Relaxed structures: P63/m Nb3Te4(10-10) on R-3c PrAlO3(01-12)

2 cells of Nb3Te4(10-10) on 3 of PrAlO3(01-12), with [0001] along [2-201]; the film is strained by +5.0% and +3.0% in the plane and −3.6% along its normal. The learned potential PET-MAD placed the film on the substrate, for up to three pairs of terminations. DFT then relaxed up to 6 Å on each side of the interface, with the rest of the substrate held and the rest of the film rigid, and the same atoms of each slab alone.

The interface (30 Al, 24 Nb, 90 O, 30 Pr and 32 Te atoms), relaxed in r2SCAN+rVV10:
206
Lattice="5.3025 5.3346 0 -10.6049 5.3346 0 0 0 50.4" pbc="T T F"
O -0.104 0.332 6.805
O -5.407 5.667 6.805
O -0.104 5.667 6.805
Pr -0.103 2.436 7.073
Pr -5.405 7.771 7.073
Pr -0.103 7.771 7.073
O -6.737 3.912 8.578
O -4.11 3.883 8.586
O -1.435 3.912 8.578
O 1.192 3.883 8.586
O 3.867 3.912 8.578
Al -5.412 5.255 8.598
Al -0.11 5.255 8.598
Al 5.193 5.255 8.598
O -4.11 9.218 8.586
O -1.42 1.407 8.861
O 1.237 1.383 8.856
Al -2.757 2.708 8.933
Al 2.546 2.708 8.933
O -6.722 6.742 8.861
O -4.066 6.718 8.856
O -1.42 6.741 8.861
O 1.237 6.718 8.856
Al -2.757 8.043 8.933
Pr -8.074 5.374 10.549
Pr -2.772 5.374 10.549
Pr 2.531 5.374 10.549
O -5.395 5.147 10.589
O -0.092 5.147 10.589
O -5.395 10.481 10.589
Pr -0.116 2.67 10.669
O -2.746 2.874 10.708
O 2.556 2.874 10.708
Pr -5.418 8.005 10.669
Pr -0.116 8.005 10.669
O -2.746 8.209 10.708
O -1.51 1.231 12.384
O 1.146 1.42 12.396
O -6.813 6.565 12.384
O -1.51 6.565 12.384
O -4.156 6.755 12.396
O 1.146 6.755 12.396
Al -2.748 2.667 12.542
Al 2.554 2.667 12.542
Al -5.399 5.335 12.542
Al -0.097 5.335 12.542
Al 5.206 5.335 12.542
Al -2.748 8.002 12.542
O -6.614 3.891 12.697
O -1.312 3.891 12.697
O -3.963 4.111 12.697
O 1.34 4.111 12.697
O -6.614 9.226 12.697
O -3.963 9.446 12.697
O -0.081 0.22 14.423
O -2.732 2.447 14.423
Pr -0.081 2.667 14.423
Pr -8.034 5.335 14.423
Pr -2.732 5.335 14.423
Pr 2.571 5.335 14.423
O -5.383 5.555 14.423
O -0.081 5.555 14.423
O -8.034 7.782 14.423
O -2.732 7.782 14.423
Pr -5.383 8.002 14.423
Pr -0.081 8.002 14.423
O -4.152 3.891 16.148
O 1.15 3.891 16.148
O -6.803 4.111 16.148
O -1.501 4.111 16.148
O 3.801 4.111 16.148
O -4.152 9.225 16.148
Al -2.716 2.667 16.303
Al 2.587 2.667 16.303
Al -5.367 5.335 16.303
Al -0.065 5.335 16.303
Al 5.238 5.335 16.303
Al -2.716 8.002 16.303
O -1.279 1.444 16.458
O -9.233 6.558 16.458
O -3.931 6.558 16.458
O 1.372 6.558 16.458
O -6.582 6.779 16.458
O -1.279 6.778 16.458
Pr -0.048 2.667 18.183
O -2.7 2.888 18.183
O 2.603 2.888 18.183
O -5.351 5.114 18.183
O -0.048 5.114 18.183
Pr -8.002 5.335 18.183
Pr -2.7 5.335 18.183
Pr 2.603 5.335 18.183
Pr -5.351 8.002 18.183
Pr -0.048 8.002 18.183
O -2.7 8.222 18.183
O -5.351 10.449 18.183
O -1.469 1.224 19.908
O 1.183 1.444 19.908
O -6.771 6.558 19.908
O -1.469 6.558 19.908
O -4.12 6.779 19.908
O 1.183 6.778 19.908
Al -2.677 2.669 20.043
Al 2.623 2.672 20.04
Al -2.688 8.014 20.035
Al -5.335 5.341 20.074
Al -0.02 5.311 20.068
Al 5.267 5.336 20.061
O -6.541 3.898 20.223
O -1.251 3.893 20.221
O -3.898 4.134 20.231
O 1.427 4.112 20.207
O -6.539 9.219 20.192
O -3.886 9.47 20.206
O -2.711 2.438 21.883
O -7.944 7.814 21.916
O -2.739 7.842 21.871
Pr -5.304 8.027 21.909
Pr 0.015 7.965 21.884
O -0.03 0.158 21.951
Pr 0.005 2.661 21.959
Pr -7.954 5.315 22.023
Pr -2.647 5.323 22.02
Pr 2.624 5.314 22.049
O 0.051 5.444 21.974
O -5.363 5.581 22.042
Al -2.661 7.989 23.641
Al -2.645 2.646 23.665
O -4.033 3.917 23.662
O -1.385 3.98 23.655
O 3.933 3.988 23.706
O -1.275 6.803 23.676
Al -7.939 7.97 23.704
O -4.024 9.254 23.685
Al -0.01 0.008 23.83
O -6.663 4.011 23.84
O -9.21 6.655 23.846
O -1.26 1.457 23.855
O 1.226 3.85 23.919
Al -0.091 5.287 23.925
Al -5.27 5.405 23.973
O 1.363 6.643 23.969
O -3.936 6.749 24.09
O -6.549 6.832 24.201
Pr 0.015 7.928 25.357
Pr 0.091 2.274 25.615
Pr -5.235 8.302 25.57
O -0.675 5.568 25.75
O -5.267 10.608 25.677
O -4.913 4.96 25.948
Nb -1.637 6.185 27.317
Te -2.499 2.49 27.409
Nb -4.232 4.642 27.64
Te 1.176 4.467 27.777
Te -6.652 3.636 28.543
Te -4.256 7.19 28.485
Nb 0.581 6.973 28.913
Nb -1.277 4.497 29.14
Te 0.176 2.483 30.531
Te 2.785 5.229 30.53
Te -3.629 3.758 30.844
Te -6.731 6.754 31.038
Te -4.138 9.542 31.104
Te -1.006 6.387 31.191
Nb -6.693 3.972 31.532
Nb -3.936 6.788 31.52
Nb -0.815 0.845 32.489
Nb 1.837 3.512 32.489
Nb -1.089 3.847 32.642
Nb 1.562 6.514 32.642
Nb -5.934 6.034 33.597
Nb -3.282 8.701 33.597
Te -8.889 6.326 33.994
Te -6.237 8.993 33.994
Te -5.806 3.267 34.092
Te -3.155 5.934 34.092
Te -2.022 2.133 34.634
Te 0.63 4.8 34.634
Nb -0.104 0.167 36.085
Nb 2.548 2.834 36.085
Te -6.12 6.205 36.51
Te -3.468 8.872 36.51
Te 0.23 2.491 37.595
Te 2.882 5.158 37.595
Nb -8.432 5.866 38.025
Nb -5.781 8.533 38.025
Te -6.541 3.957 39.501
Te -3.889 6.624 39.501
Te -2.84 2.904 39.8
Te -0.189 5.571 39.8
Te -7.703 7.8 40.119
Te -5.052 10.467 40.119
Nb -0.079 2.807 40.462
Nb 2.572 5.474 40.462
Nb -4.765 4.839 41.477
Nb -7.827 5.264 41.53
Nb -2.114 7.507 41.477
Nb -5.175 7.931 41.53
Nb -2.234 2.306 42.381
Nb 0.417 4.973 42.381
Te 0.469 2.264 43.154
Te 3.12 4.931 43.154
Te -2.384 5.114 43.177
Te 0.267 7.781 43.177
Te -6.118 6.211 43.479
Te -3.466 8.878 43.479

The strained slab of P63/m Nb3Te4(10-10) alone (24 Nb and 32 Te atoms), relaxed in r2SCAN+rVV10:
56
Lattice="5.3025 5.3346 0 -10.6049 5.3346 0 0 0 30.24" pbc="T T F"
Te -4.867 6.574 6.6
Te -3.118 3.113 6.942
Te 0.068 5.263 7.131
Nb -2.346 6.424 7.512
Te -7.008 3.53 8.363
Nb -4.643 4.878 8.779
Nb 0.725 7.384 9.003
Nb -1.971 4.448 9.088
Te 2.7 5.229 10.223
Te 0.09 2.501 10.257
Te -6.527 6.552 10.623
Te -4.178 9.407 10.839
Te -0.974 6.304 10.976
Te -3.705 3.654 11.142
Nb -6.714 3.807 11.263
Nb -3.794 6.672 11.287
Nb -0.852 0.781 12.256
Nb 1.8 3.448 12.256
Nb -1.126 3.783 12.408
Nb 1.525 6.45 12.408
Nb -5.971 5.97 13.364
Nb -3.319 8.637 13.364
Te -8.925 6.262 13.761
Te -6.274 8.929 13.761
Te -5.843 3.203 13.858
Te -3.192 5.87 13.858
Te -2.059 2.069 14.401
Te 0.593 4.736 14.401
Nb -0.141 0.103 15.851
Nb 2.51 2.77 15.851
Te -6.157 6.141 16.276
Te -3.505 8.809 16.276
Te 0.193 2.427 17.362
Te 2.845 5.094 17.362
Nb -8.469 5.802 17.792
Nb -5.818 8.47 17.792
Te -6.578 3.893 19.268
Te -3.926 6.56 19.268
Te -2.877 2.84 19.567
Te -0.226 5.507 19.567
Te -7.74 7.736 19.885
Te -5.089 10.403 19.885
Nb -0.116 2.743 20.228
Nb 2.535 5.41 20.228
Nb -4.803 4.775 21.244
Nb -2.151 7.443 21.244
Nb -7.863 5.2 21.296
Nb -5.212 7.868 21.296
Nb -2.271 2.242 22.148
Nb 0.38 4.909 22.148
Te 0.432 2.2 22.92
Te 3.083 4.867 22.92
Te -2.421 5.05 22.944
Te 0.23 7.717 22.944
Te -6.155 6.147 23.245
Te -3.503 8.814 23.245

The interface (30 Al, 24 Nb, 90 O, 30 Pr and 32 Te atoms), relaxed in r2SCAN+rVV10:
206
Lattice="5.3025 5.3346 0 -10.6049 5.3346 0 0 0 51.2" pbc="T T F"
O -0.104 0.332 6.899
O -5.407 5.667 6.899
O -0.104 5.667 6.899
Pr -0.103 2.436 7.167
Pr -5.405 7.771 7.167
Pr -0.103 7.771 7.167
O -6.737 3.912 8.672
O -4.11 3.883 8.68
O -1.435 3.912 8.672
O 1.192 3.883 8.68
O 3.867 3.912 8.672
Al -5.412 5.255 8.691
Al -0.11 5.255 8.691
Al 5.193 5.255 8.691
O -4.11 9.218 8.68
O 1.237 1.383 8.949
O -4.066 6.718 8.949
O 1.237 6.718 8.949
O -1.42 1.407 8.955
Al -2.757 2.708 9.026
Al 2.546 2.708 9.026
O -6.722 6.742 8.955
O -1.42 6.741 8.955
Al -2.757 8.043 9.026
Pr -8.074 5.374 10.643
Pr -2.772 5.374 10.643
Pr 2.531 5.374 10.643
O -5.395 5.147 10.683
O -0.092 5.147 10.683
O -5.395 10.481 10.683
Pr -0.116 2.67 10.763
O -2.746 2.874 10.801
O 2.556 2.874 10.801
Pr -5.418 8.005 10.763
Pr -0.116 8.005 10.763
O -2.746 8.209 10.801
O -1.51 1.231 12.477
O 1.146 1.42 12.49
O -6.813 6.565 12.477
O -1.51 6.565 12.477
O -4.156 6.755 12.49
O 1.146 6.755 12.49
Al -2.748 2.667 12.636
Al 2.554 2.667 12.636
Al -5.399 5.335 12.636
Al -0.097 5.335 12.636
Al 5.206 5.335 12.636
Al -2.748 8.002 12.636
O -6.614 3.891 12.791
O -1.312 3.891 12.791
O -3.963 4.111 12.791
O 1.34 4.111 12.791
O -6.614 9.226 12.791
O -3.963 9.446 12.791
O -0.081 0.22 14.516
O -2.732 2.447 14.516
Pr -0.081 2.667 14.516
Pr -8.034 5.335 14.516
Pr -2.732 5.335 14.516
Pr 2.571 5.335 14.516
O -5.383 5.555 14.516
O -0.081 5.555 14.516
O -8.034 7.782 14.516
O -2.732 7.782 14.516
Pr -5.383 8.002 14.516
Pr -0.081 8.002 14.516
O -4.152 3.891 16.241
O 1.15 3.891 16.241
O -6.803 4.111 16.241
O -1.501 4.111 16.241
O 3.801 4.111 16.241
O -4.152 9.225 16.241
Al -2.716 2.667 16.397
Al 2.587 2.667 16.397
Al -5.367 5.335 16.397
Al -0.065 5.335 16.397
Al 5.238 5.335 16.397
Al -2.716 8.002 16.397
O -1.279 1.444 16.552
O -9.233 6.558 16.552
O -3.931 6.558 16.552
O 1.372 6.558 16.552
O -6.582 6.779 16.552
O -1.279 6.778 16.552
Pr -0.048 2.667 18.277
O -2.7 2.888 18.277
O 2.603 2.888 18.277
O -5.351 5.114 18.277
O -0.048 5.114 18.277
Pr -8.002 5.335 18.277
Pr -2.7 5.335 18.277
Pr 2.603 5.335 18.277
Pr -5.351 8.002 18.277
Pr -0.048 8.002 18.277
O -2.7 8.222 18.277
O -5.351 10.449 18.277
O -1.469 1.224 20.002
O 1.183 1.444 20.002
O -6.771 6.558 20.002
O -1.469 6.558 20.002
O -4.12 6.779 20.002
O 1.183 6.778 20.002
Al -2.684 2.667 20.142
Al 2.612 2.678 20.129
Al -2.671 7.998 20.134
Al -5.333 5.331 20.167
Al -0.037 5.339 20.172
Al 5.268 5.334 20.167
O -6.546 3.895 20.302
O -1.254 3.9 20.327
O -3.892 4.115 20.34
O 1.392 4.13 20.326
O -6.561 9.237 20.297
O -3.893 9.446 20.333
O -2.679 2.437 22.003
Pr -5.298 2.668 22.025
Pr -0.009 2.662 22.024
O -2.628 7.75 21.968
O -8.018 7.824 21.963
Pr -5.291 7.995 21.988
O -0.043 0.195 22.073
Pr -7.953 5.332 22.119
Pr -2.642 5.298 22.147
Pr 2.654 5.314 22.136
O -5.341 5.537 22.069
O -0.042 5.539 22.135
Al 2.635 2.66 23.726
Al -2.646 7.97 23.727
O -3.998 9.252 23.736
Al -2.678 2.63 23.787
O -4.005 3.943 23.764
O -6.664 3.973 23.767
O -6.66 9.298 23.779
O 1.278 3.933 23.895
O -1.347 3.953 23.888
O -1.322 1.4 24.035
O 1.334 1.388 24.005
Al -5.313 5.422 23.987
O -6.625 6.805 23.997
O -3.98 6.764 23.999
Al -5.296 10.648 24.016
Al -0.021 5.4 24.112
O -1.318 6.792 24.194
O 1.299 6.758 24.17
Pr 0.009 2.543 25.537
Pr -5.316 8.083 25.524
Pr -5.341 2.993 25.608
O -5.31 5.21 25.771
O -5.238 10.399 25.833
O -0.003 4.966 26.057
Te -2.719 2.78 27.632
Te -0.256 5.494 27.969
Te 3.413 4.375 28.169
Te -6.979 4.34 28.279
Te -4.172 6.772 28.352
Te 0.921 1.719 28.462
Nb -4.399 9.536 29.006
Nb -6.872 7.037 29.08
Nb -2.131 4.471 29.705
Nb 0.849 7.418 29.657
Nb -1.645 1.533 29.889
Nb 1.09 4.204 29.928
Nb -7.577 4.775 30.98
Nb -4.81 7.523 30.971
Te -1.804 7.097 31.218
Te -4.529 4.453 31.288
Te -7.596 7.569 31.644
Te -5.022 10.264 31.576
Te -0.776 3.346 31.829
Te 1.868 6.052 31.834
Nb -2.609 5.203 33.379
Nb 0.042 7.87 33.379
Te -7.198 4.5 33.804
Te -4.547 7.167 33.804
Te -2.943 2.879 34.889
Te -0.292 5.546 34.889
Nb -4.886 4.838 35.319
Nb -2.234 7.506 35.319
Te -6.81 6.816 36.769
Te -4.158 9.483 36.769
Te 0.013 2.611 37.315
Te 2.664 5.279 37.315
Te -5.717 3.002 37.41
Te -3.065 5.67 37.41
Nb -2.764 2.713 37.808
Nb -0.112 5.381 37.808
Nb -8.526 5.859 38.759
Nb -5.875 8.526 38.759
Nb -5.6 5.524 38.911
Nb -2.949 8.191 38.911
Nb -0.75 3.352 39.868
Nb 1.901 6.019 39.868
Te -0.449 0.379 40.267
Te 2.203 3.046 40.267
Te -3.518 3.45 40.385
Te -0.866 6.118 40.385
Te -7.306 4.58 40.897
Te -4.655 7.247 40.897
Nb -9.187 6.496 42.378
Nb -6.535 9.164 42.378
Te -0.614 3.206 42.862
Te 2.037 5.873 42.862
Nb -0.746 0.681 44.007
Nb 1.905 3.349 44.007
Te -6.827 6.799 43.995
Te -4.176 9.466 43.995

The strained slab of P63/m Nb3Te4(10-10) alone (24 Nb and 32 Te atoms), relaxed in r2SCAN+rVV10:
56
Lattice="5.3025 5.3346 0 -10.6049 5.3346 0 0 0 30.24" pbc="T T F"
Te -2.867 3.311 7.073
Te -0.214 5.977 7.068
Te 0.848 2.226 7.395
Te -6.917 4.715 7.426
Te 3.5 4.893 7.396
Te -4.259 7.377 7.433
Nb -6.971 7.426 8.188
Nb -4.327 10.087 8.188
Nb -4.638 2.426 9.005
Nb -1.973 5.091 9.008
Nb -1.536 1.97 9.111
Nb 1.095 4.624 9.112
Nb -7.483 5.296 10.126
Nb -4.844 7.97 10.122
Te -4.487 4.932 10.437
Te -1.839 7.6 10.438
Te -10.256 5.405 10.758
Te -7.609 8.069 10.758
Te 1.95 6.456 11.047
Te -0.706 3.791 11.06
Nb -5.237 3.012 12.53
Nb -2.586 5.68 12.53
Te -7.175 4.976 12.955
Te -4.523 7.644 12.955
Te -2.92 3.356 14.04
Te -0.268 6.023 14.04
Nb -4.862 5.315 14.47
Nb -2.211 7.983 14.47
Te -6.786 7.293 15.919
Te -4.135 9.96 15.919
Te 0.036 3.088 16.466
Te 2.688 5.756 16.466
Te -5.693 3.479 16.561
Te -3.042 6.146 16.561
Nb -2.74 3.19 16.959
Nb -0.089 5.858 16.959
Nb -8.503 6.335 17.909
Nb -5.851 9.003 17.909
Nb -5.577 6.001 18.062
Nb -2.925 8.668 18.062
Nb -0.726 3.829 19.018
Nb 1.925 6.496 19.018
Te -0.425 0.856 19.418
Te 2.226 3.523 19.418
Te -3.494 3.927 19.535
Te -0.843 6.595 19.535
Te -7.282 5.056 20.048
Te -4.631 7.724 20.048
Nb 1.442 1.638 21.529
Nb 4.093 4.306 21.529
Te -0.59 3.683 22.013
Te 2.061 6.35 22.013
Te -6.803 7.276 23.145
Te -4.152 9.943 23.145
Nb -0.723 1.158 23.158
Nb 1.928 3.825 23.158
